Relaxed crystal structures

BaIr2Al2 (I4/mmm), relaxed in r2SCAN:
{"group": "I4/mmm", "cell": {"a": 4.213, "c": 11.234}, "sites": [["Ba", "2a", 0, 0, 0], ["Al", "4d", 0, 0.5, 0.25], ["Ir", "4e", 0, 0, 0.377]]}

BaPt2Si2 (I4/mmm), relaxed in r2SCAN:
{"group": "I4/mmm", "cell": {"a": 4.395, "c": 10.844}, "sites": [["Ba", "2a", 0, 0, 0], ["Si", "4d", 0, 0.5, 0.25], ["Pt", "4e", 0, 0, 0.3466]]}

BaIr2Si2 (I4/mmm), no spin, relaxed in r2SCAN:
{"group": "I4/mmm", "cell": {"a": 4.172, "c": 11.543}, "sites": [["Ba", "2a", 0, 0, 0], ["Si", "4d", 0, 0.5, 0.25], ["Ir", "4e", 0, 0, 0.3523]]}

BaRh2Si2 (C2/c), relaxed in r2SCAN:
{"group": "C2/c", "cell": {"a": 10.827, "b": 6.687, "c": 7.704, "beta": 131.83}, "sites": [["Ba", "4e", 0, 0.1281, 0.25], ["Rh", "8f", 0.117, 0.3936, 0.7151], ["Si", "8f", 0.1772, 0.3511, 0.0707]]}

BaPd2Si2 (C2/c), no spin, relaxed in r2SCAN:
{"group": "C2/c", "cell": {"a": 10.719, "b": 6.845, "c": 7.825, "beta": 131.11}, "sites": [["Ba", "4e", 0, 0.1214, 0.25], ["Pd", "8f", 0.1189, 0.4048, 0.7051], ["Si", "8f", 0.1751, 0.3342, 0.0567]]}
